Relaxed structures from a DFT study of one Ag atom on free-standing monolayer h-BN with a single B vacancy

They can include metastable forms and reference structures, such as a clean host or a free molecule. Learned potentials proposed many of the starting structures, and made any amorphous part.

A slab (B35N36, net moment 1 μB), relaxed in r2SCAN+rVV10:
71
Lattice="14.9964 0 0 -7.4982 12.9873 0 0 0 14" pbc="T T F"
N -6.11 12.211 6.748
B 2.53 0.02 6.902
N -3.747 7.936 6.948
B -4.998 8.657 6.937
N -4.99 10.099 6.912
N -2.494 10.097 6.949
B -3.74 10.821 6.922
B 8.737 10.816 6.905
N -3.724 12.263 6.924
B 5.013 0.004 6.964
B 7.498 0.001 7.002
B 9.983 0.004 7.04
N 2.525 1.45 6.986
N 5.01 1.446 6.989
N 7.498 1.445 7.002
N 9.986 1.446 7.015
N 12.471 1.45 7.017
N 0 1.55 6.995
B 1.278 2.146 6.998
B 13.719 2.146 7.001
B 3.767 2.172 7.003
B 6.254 2.17 7.001
B 8.742 2.17 7.002
B 11.23 2.172 7.001
N -1.252 3.605 6.99
N 1.252 3.606 7.009
N 3.756 3.612 7.023
N 6.251 3.612 7.012
N 8.745 3.612 6.99
N 11.24 3.612 6.978
B 0 4.322 6.999
B 2.504 4.326 7.02
B 5.003 4.334 7.023
B 7.498 4.334 7
B 9.993 4.334 6.978
B 12.492 4.326 6.98
N -2.499 5.769 6.972
N 0 5.767 7
N 2.499 5.769 7.027
N 5 5.776 7.033
N 7.498 5.777 6.999
N 9.996 5.776 6.966
B -3.749 6.493 6.961
B -1.249 6.489 6.983
B 1.249 6.489 7.017
B 3.749 6.493 7.038
B 6.249 6.497 7.023
B 8.747 6.497 6.975
N -1.249 7.932 6.978
N 1.249 7.932 7.022
N 6.249 7.939 7.036
N 8.748 7.939 6.961
B -2.496 8.655 6.957
B 0 8.654 7
B 2.496 8.655 7.043
B 7.498 8.659 6.998
N 0 10.097 7.001
N 7.498 10.101 6.997
B -1.246 10.82 6.976
B 1.246 10.82 7.027
N -1.243 12.264 6.981
N 1.243 12.264 7.023
B 12.467 0.02 7.1
N 3.747 7.936 7.051
B 4.998 8.657 7.06
N 2.494 10.097 7.052
N 4.99 10.099 7.086
B 3.74 10.821 7.079
B 6.259 10.816 7.092
N 3.724 12.263 7.079
N 6.111 12.211 7.252

A slab (B35N36, net moment 1 μB), relaxed in r2SCAN+rVV10:
71
Lattice="14.9964 0 0 -7.4982 12.9873 0 0 0 14" pbc="T T F"
N -6.135 12.174 6.75
B 2.498 0.013 6.907
B 4.998 0 6.939
N -4.987 10.081 6.922
N -2.496 10.099 6.948
B -3.746 10.816 6.921
B 8.742 10.787 6.902
N -3.746 12.259 6.913
N -1.251 12.265 6.948
B 7.496 0.001 6.961
B 9.995 0.006 6.979
B 12.496 0.034 7.001
N 2.497 1.444 7
N 4.994 1.442 6.962
N 7.492 1.443 6.966
N 9.987 1.448 6.977
N 12.475 1.462 7.014
B 3.746 2.165 6.999
B 6.242 2.164 6.975
B 8.739 2.167 6.977
B 11.23 2.177 6.998
N 3.744 3.607 7.036
N 6.242 3.606 6.999
N 8.74 3.608 6.989
N 11.236 3.616 7.012
B 4.993 4.327 7.023
B 7.491 4.327 6.999
B 9.988 4.332 7
B 12.484 4.34 7.037
N -2.504 5.779 7.02
N -0.002 5.779 7.05
N 2.496 5.775 7.05
N 4.994 5.77 7.032
N 7.493 5.768 7.009
N 9.993 5.772 6.999
B -1.252 6.498 7.024
B 1.248 6.498 7.041
B 3.747 6.494 7.037
B 6.244 6.488 7.021
B 8.744 6.487 6.998
B 11.243 6.493 6.999
N -3.747 7.933 6.978
N -1.249 7.939 6.999
N 1.25 7.941 7.02
N 3.748 7.939 7.026
N 6.246 7.929 7.021
N 8.748 7.926 6.986
B 7.498 8.64 7
B 9.999 8.644 6.961
B -2.498 8.657 6.974
B 0.001 8.661 6.999
B 2.5 8.662 7.016
B 5.001 8.656 7.019
N 0.002 10.103 6.978
N 2.501 10.104 6.999
N 4.999 10.101 7.008
N 7.502 10.076 6.984
B -1.248 10.822 6.957
B 1.251 10.825 6.982
B 3.752 10.826 6.999
B 6.276 10.808 6.998
N 6.153 12.212 7
N 1.249 12.267 6.972
N 3.747 12.269 6.99
B 1.258 2.159 7.092
B 13.711 2.181 7.097
N -1.263 3.631 7.076
N 1.244 3.617 7.086
B -0.006 4.338 7.077
B 2.497 4.331 7.06
N -0.024 1.59 7.25

A slab (B35N36, net moment 1 μB), relaxed in r2SCAN+rVV10:
71
Lattice="14.9964 0 0 -7.4982 12.9873 0 0 0 14" pbc="T T F"
B 2.497 0.037 7.001
B 4.998 0.01 7
B 7.496 0.004 6.999
B 9.993 0.004 6.998
B 12.49 0.02 6.998
N 7.5 1.446 6.999
N 9.996 1.446 6.999
N 2.522 1.466 7.001
N 5.007 1.451 7
N 12.489 1.451 6.999
N 0.02 1.597 7.004
B 1.286 2.185 7.002
B 3.766 2.18 7.001
B 6.255 2.17 7
B 8.749 2.168 6.999
B 11.242 2.171 6.999
B 13.729 2.165 7.001
N -1.248 3.622 7.001
N 1.259 3.636 7.002
N 3.757 3.62 7.001
N 6.253 3.612 7
N 8.75 3.61 6.999
N 11.247 3.613 7
B -2.502 4.336 7
B 0.002 4.342 7.001
B 2.509 4.345 7.001
B 5.005 4.335 7
B 7.501 4.331 7
B 9.998 4.332 7
N -2.5 5.779 7
N -0.002 5.784 7.001
N 2.5 5.783 7.001
N 5 5.775 7
N 7.5 5.771 7
N 9.999 5.774 7
B -3.751 6.498 7
B -1.252 6.502 7
B 1.248 6.502 7
B 3.749 6.497 7
B 6.249 6.49 7
B 8.749 6.491 7
N -3.752 7.942 7
N -1.254 7.944 7
N 1.245 7.943 7
N 3.743 7.936 6.999
N 6.245 7.928 6.999
N 8.748 7.931 7
B 4.993 8.647 6.999
B 7.496 8.641 6.999
B -2.504 8.665 7
B -0.005 8.664 7
B 2.494 8.66 6.999
B 9.992 8.659 7
N -5.002 10.104 7
N -2.505 10.108 7
N -0.006 10.106 6.999
N 2.491 10.102 6.998
N 4.982 10.084 6.998
N 7.493 10.076 6.999
B -3.756 10.83 7
B -1.255 10.828 6.999
B 1.244 10.825 6.999
B 3.742 10.819 6.998
B 6.251 10.786 6.998
B 8.717 10.811 7
N -6.157 12.216 7
N 6.128 12.176 6.996
N -3.751 12.272 7
N -1.253 12.27 6.999
N 1.246 12.268 6.998
N 3.74 12.262 6.998

A slab (B35N36, net moment 1 μB), relaxed in r2SCAN+rVV10:
71
Lattice="14.9964 0 0 -7.4982 12.9873 0 0 0 14" pbc="T T F"
N 6.131 12.178 6.748
B 9.994 0.004 6.938
B 12.495 0.017 6.907
N 2.492 10.102 6.948
N 4.983 10.085 6.921
B 3.742 10.82 6.92
B 6.25 10.791 6.901
N 1.246 12.268 6.947
N 3.742 12.263 6.913
B 2.496 0.038 6.998
B 4.997 0.01 6.976
B 7.496 0.004 6.959
N 7.501 1.447 6.964
N 9.998 1.446 6.962
N 12.495 1.447 7.001
N 2.517 1.466 7.011
N 5.005 1.451 6.973
B 3.763 2.18 6.994
B 6.254 2.17 6.974
B 8.75 2.167 6.975
B 11.247 2.168 7.001
N 3.756 3.62 7.009
N 6.253 3.612 6.986
N 8.75 3.609 6.999
N 11.248 3.61 7.038
B 2.508 4.344 7.034
B 5.005 4.335 6.997
B 7.502 4.33 6.998
B 9.999 4.331 7.024
N -0.002 5.783 7.049
N 2.499 5.783 7.018
N 4.999 5.775 6.997
N 7.5 5.772 7.009
N 9.999 5.773 7.034
B -3.751 6.498 7.039
B -1.252 6.502 7.042
B 1.248 6.502 7.023
B 3.749 6.497 6.997
B 6.249 6.49 6.998
B 8.749 6.491 7.023
N -3.753 7.942 7.028
N -1.255 7.944 7.021
N 1.245 7.943 6.998
N 3.743 7.936 6.976
N 6.244 7.929 6.985
N 8.747 7.932 7.022
B 4.993 8.648 6.96
B 7.494 8.644 7
B -2.504 8.665 7.016
B -0.005 8.664 6.998
B 2.494 8.661 6.973
B 9.991 8.659 7.02
N -5.003 10.105 7.008
N -2.506 10.108 6.999
N -0.006 10.107 6.977
N 7.49 10.08 6.983
B -3.756 10.83 6.998
B -1.255 10.828 6.981
B 1.244 10.826 6.955
B 8.717 10.812 6.996
N -6.157 12.216 6.996
N -3.751 12.273 6.988
N -1.254 12.271 6.969
B 1.281 2.184 7.096
B 13.734 2.163 7.094
N -1.248 3.62 7.087
N 1.259 3.634 7.075
B -2.501 4.335 7.062
B 0.002 4.342 7.077
N -2.5 5.779 7.052
N 0.02 1.594 7.252

A slab (B35N36, net moment 1 μB), relaxed in r2SCAN+rVV10:
71
Lattice="14.9964 0 0 -7.4982 12.9873 0 0 0 14" pbc="T T F"
N -0.032 1.592 6.748
B 1.25 2.161 6.906
B 13.703 2.182 6.902
N -1.271 3.632 6.924
N 1.236 3.618 6.913
B -0.014 4.339 6.923
B 2.489 4.333 6.939
B 7.488 0.002 7.038
B 9.987 0.007 7.019
B 12.488 0.035 6.996
N 2.489 1.445 6.998
N 4.986 1.444 7.036
N 7.484 1.444 7.033
N 9.98 1.449 7.023
N 12.467 1.464 6.985
B 3.738 2.166 6.999
B 6.234 2.165 7.024
B 8.731 2.168 7.024
B 11.222 2.178 7.002
N 3.736 3.608 6.962
N 6.234 3.607 7.001
N 8.732 3.609 7.013
N 11.228 3.617 6.99
B 4.985 4.328 6.977
B 7.483 4.328 7.003
B 9.98 4.333 7.003
B 12.476 4.342 6.965
N -2.512 5.78 6.983
N -0.01 5.78 6.952
N 2.488 5.776 6.95
N 4.986 5.771 6.969
N 7.485 5.769 6.994
N 9.985 5.773 7.005
B -1.26 6.499 6.978
B 1.24 6.499 6.959
B 3.739 6.496 6.964
B 6.236 6.489 6.981
B 8.736 6.488 7.005
B 11.235 6.495 7.005
N -3.755 7.934 7.026
N -1.257 7.94 7.003
N 1.242 7.942 6.98
N 3.74 7.94 6.974
N 6.238 7.93 6.981
N 8.74 7.927 7.018
B 7.49 8.641 7.003
B 9.991 8.645 7.042
B -2.506 8.658 7.029
B -0.007 8.662 7.002
B 2.492 8.663 6.984
B 4.993 8.657 6.981
N -0.006 10.104 7.022
N 2.493 10.106 7
N 4.991 10.102 6.991
N 7.495 10.077 7.018
B -1.256 10.823 7.044
B 1.243 10.826 7.017
B 3.744 10.828 6.999
B 6.268 10.809 7.001
N 6.145 12.214 6.993
N 1.241 12.268 7.027
N 3.739 12.27 7.008
B 2.49 0.014 7.092
B 4.99 0.001 7.06
N -4.995 10.082 7.081
N -2.504 10.1 7.053
B -3.754 10.817 7.08
B 8.735 10.788 7.1
N -3.754 12.261 7.087
N -1.259 12.266 7.051
N -6.143 12.176 7.252

A slab (B35N36, net moment 1 μB), relaxed in r2SCAN+rVV10:
71
Lattice="14.9964 0 0 -7.4982 12.9873 0 0 0 14" pbc="T T F"
N 6.1 12.212 6.736
B 12.456 0.022 6.89
N 3.736 7.937 6.943
B 4.987 8.658 6.932
N 2.483 10.099 6.94
N 4.979 10.101 6.903
B 3.729 10.823 6.91
B 6.248 10.817 6.9
N 3.713 12.265 6.909
B 5.003 0.005 7.047
B 7.487 0.003 6.999
B 9.972 0.005 6.952
N 4.999 1.448 7.021
N 7.487 1.446 6.999
N 9.976 1.448 6.978
N 2.514 1.451 7.025
N 12.46 1.451 6.975
N -0.011 1.552 7.002
B 1.267 2.148 7.007
B 13.708 2.148 6.995
B 3.756 2.173 7.007
B 6.243 2.171 7.004
B 8.732 2.171 6.995
B 11.219 2.173 6.993
N -1.263 3.607 7.007
N 1.241 3.607 6.994
N 3.745 3.613 6.982
N 6.24 3.614 6.991
N 8.734 3.614 7.007
N 11.229 3.613 7.018
B -0.011 4.324 7.001
B 2.494 4.328 6.983
B 4.992 4.336 6.979
B 7.487 4.336 6.999
B 9.982 4.336 7.02
B 12.481 4.328 7.018
N -2.51 5.771 7.028
N -0.011 5.768 7.001
N 2.488 5.771 6.972
N 4.989 5.777 6.966
N 7.487 5.778 6.999
N 9.985 5.777 7.033
B -1.26 6.491 7.018
B 1.238 6.491 6.982
B 3.738 6.494 6.959
B 6.238 6.499 6.974
B 8.736 6.499 7.024
B 11.237 6.494 7.04
N -1.259 7.934 7.024
N 1.238 7.934 6.975
N 6.238 7.941 6.959
N 8.737 7.941 7.04
B -2.507 8.657 7.048
B -0.011 8.655 6.999
B 2.486 8.657 6.951
B 7.487 8.661 6.999
N -0.011 10.098 6.999
N 7.487 10.103 7
B -1.257 10.822 7.029
B 1.236 10.822 6.969
N -1.254 12.265 7.026
N 1.232 12.265 6.972
B 2.519 0.022 7.11
N -3.758 7.937 7.056
B 9.988 8.658 7.067
N -5.001 10.101 7.096
N -2.505 10.099 7.058
B -3.751 10.823 7.089
B 8.726 10.817 7.1
N -3.735 12.265 7.09
N -6.122 12.212 7.264

A slab (B35N36, net moment 1 μB), relaxed in r2SCAN+rVV10:
71
Lattice="14.9964 0 0 -7.4982 12.9873 0 0 0 14" pbc="T T F"
N 0.007 1.593 6.747
B 1.269 2.183 6.9
B 13.721 2.162 6.906
N -1.261 3.619 6.913
N 1.246 3.633 6.921
B -0.011 4.34 6.92
B 12.482 4.334 6.938
N -2.513 5.777 6.948
N -0.014 5.782 6.948
B 2.484 0.036 6.995
B 4.985 0.008 7.017
B 7.484 0.003 7.037
N 4.992 1.45 7.02
N 7.488 1.445 7.032
N 9.986 1.445 7.037
N 12.483 1.446 7
N 2.504 1.465 6.982
B 3.75 2.179 6.999
B 6.241 2.169 7.021
B 8.737 2.166 7.023
B 11.234 2.167 7
N 3.744 3.618 6.985
N 6.24 3.61 7.009
N 8.738 3.608 6.999
N 11.235 3.609 6.962
B 2.496 4.343 6.961
B 4.992 4.334 6.998
B 7.489 4.329 6.999
B 9.986 4.329 6.976
N 2.487 5.781 6.978
N 4.987 5.774 6.999
N 7.487 5.77 6.989
N 9.986 5.772 6.966
B -1.265 6.5 6.956
B 1.235 6.5 6.974
B 3.736 6.496 6.999
B 6.236 6.489 7
B 8.736 6.49 6.977
B 11.233 6.497 6.961
N -3.765 7.941 6.971
N -1.267 7.943 6.977
N 1.232 7.941 6.999
N 3.73 7.935 7.021
N 6.232 7.928 7.013
N 8.734 7.931 6.976
B 4.981 8.646 7.038
B 7.482 8.642 6.998
B -2.517 8.664 6.981
B -0.018 8.663 6.999
B 2.482 8.659 7.025
B 9.979 8.658 6.978
N -5.016 10.103 6.988
N -2.518 10.107 6.998
N -0.019 10.105 7.02
N 7.477 10.078 7.014
B -3.769 10.829 6.997
B -1.268 10.827 7.015
B 1.232 10.824 7.042
B 8.704 10.81 6.999
N -6.169 12.215 6.994
N -3.764 12.271 7.006
N -1.266 12.269 7.026
B 9.982 0.002 7.061
B 12.482 0.015 7.093
N 2.479 10.101 7.051
N 4.97 10.083 7.078
B 3.729 10.818 7.079
B 6.237 10.789 7.098
N 1.234 12.267 7.051
N 3.729 12.262 7.087
N 6.118 12.176 7.253

A slab (AgB35N36), relaxed in r2SCAN+rVV10:
72
Lattice="14.9964 0 0 -7.4982 12.9873 0 0 0 14" pbc="T T F"
N -1.252 7.937 5.917
N 1.248 7.937 5.915
B -0.002 8.658 5.909
N -0.002 10.102 5.913
B 7.496 0.002 5.988
N 7.496 1.445 6.019
N 6.247 3.608 6.048
N 8.746 3.608 6.048
B 7.496 4.329 6.039
N -2.503 5.775 5.993
N -0.002 5.774 5.992
N 2.499 5.774 5.99
N 4.998 5.772 6.02
N 7.496 5.772 6.047
N 9.995 5.772 6.023
B -1.252 6.494 5.961
B 1.249 6.494 5.959
B 3.749 6.493 5.99
B 11.244 6.493 5.993
N -3.75 7.934 5.989
N 3.747 7.934 5.984
B -2.501 8.658 5.957
B 2.498 8.658 5.953
N -2.5 10.101 5.986
N 2.496 10.101 5.982
B -1.251 10.824 5.954
B 1.247 10.824 5.952
N -1.249 12.267 5.985
N 1.245 12.267 5.983
B 5.006 0.002 6.094
B 9.987 0.002 6.092
N 4.997 1.445 6.122
N 9.996 1.445 6.121
B 6.246 2.166 6.054
B 8.747 2.166 6.054
N 3.748 3.607 6.124
N 11.244 3.607 6.125
B -0.002 4.338 6.139
B 2.503 4.336 6.098
B 4.997 4.328 6.055
B 9.996 4.328 6.057
B 12.489 4.336 6.1
B 6.248 6.494 6.053
B 8.745 6.494 6.054
N 6.248 7.936 6.118
N 8.745 7.936 6.12
B 4.994 8.65 6.09
B 9.999 8.65 6.094
B -3.744 10.819 6.132
B 3.74 10.819 6.129
B 3.745 2.164 6.223
B 11.247 2.164 6.223
N -1.26 3.628 6.209
N 1.257 3.628 6.209
B 7.496 8.661 6.218
N -4.987 10.084 6.202
N 4.984 10.084 6.199
N -3.729 12.263 6.203
N 3.725 12.263 6.2
N 2.506 1.448 6.448
N 12.487 1.448 6.448
N 7.496 10.092 6.443
B -1.268 2.206 6.505
B 1.264 2.206 6.505
B -6.222 10.788 6.499
B 6.218 10.788 6.499
B -4.956 12.98 6.501
B 4.952 12.98 6.501
N -0.002 1.673 6.864
N 6.046 12.149 6.863
N -6.051 12.15 6.86
Ag 7.496 12.985 8.091

A slab (B35N36, net moment 1 μB), relaxed in r2SCAN+rVV10:
71
Lattice="14.9964 0 0 -7.4982 12.9873 0 0 0 14" pbc="T T F"
B 2.497 0.034 6.931
B 4.998 0.006 6.897
B 7.496 0 6.892
B 9.994 -0.001 6.918
N 5.006 1.447 6.895
N 7.5 1.442 6.885
N 9.997 1.442 6.9
N 12.493 1.445 6.943
N 2.519 1.462 6.944
B 3.764 2.176 6.916
B 6.254 2.166 6.887
B 8.749 2.163 6.886
B 11.245 2.165 6.908
N 3.757 3.616 6.915
N 6.253 3.608 6.885
N 8.75 3.606 6.879
N 11.248 3.607 6.9
B -2.502 4.332 6.918
B 0.002 4.338 6.948
B 2.509 4.341 6.93
B 5.005 4.332 6.897
B 7.502 4.327 6.88
B 9.999 4.327 6.886
N -2.5 5.775 6.903
N -0.002 5.78 6.92
N 2.5 5.779 6.913
N 4.999 5.771 6.898
N 7.5 5.768 6.884
N 9.999 5.769 6.885
B -1.252 6.498 6.907
B 1.248 6.498 6.913
B 3.749 6.493 6.906
B 6.249 6.486 6.897
B 8.749 6.487 6.886
B 11.245 6.494 6.892
N -3.752 7.938 6.891
N -1.255 7.94 6.899
N 1.245 7.939 6.906
N 3.743 7.932 6.912
N 6.245 7.925 6.914
N 8.747 7.928 6.894
B 4.993 8.643 6.929
B 7.495 8.639 6.914
B -2.504 8.661 6.895
B -0.005 8.66 6.901
B 2.494 8.657 6.913
B 9.992 8.655 6.897
N -5.003 10.101 6.908
N -2.506 10.104 6.896
N -0.006 10.103 6.899
N 2.492 10.098 6.919
N 7.491 10.074 6.942
B -3.756 10.826 6.903
B -1.255 10.824 6.895
B 1.244 10.822 6.907
B 3.742 10.816 6.947
B 8.717 10.807 6.93
N -6.157 12.212 6.914
N -3.751 12.269 6.909
N -1.254 12.267 6.892
N 1.246 12.264 6.903
B 12.492 0.013 6.99
B 1.283 2.182 6.997
B 13.732 2.162 6.991
N -1.248 3.618 6.953
N 1.259 3.632 6.962
N 4.982 10.08 6.96
B 6.25 10.784 6.995
N 3.74 12.258 6.952
N 0.02 1.595 7.121
N 6.127 12.172 7.119
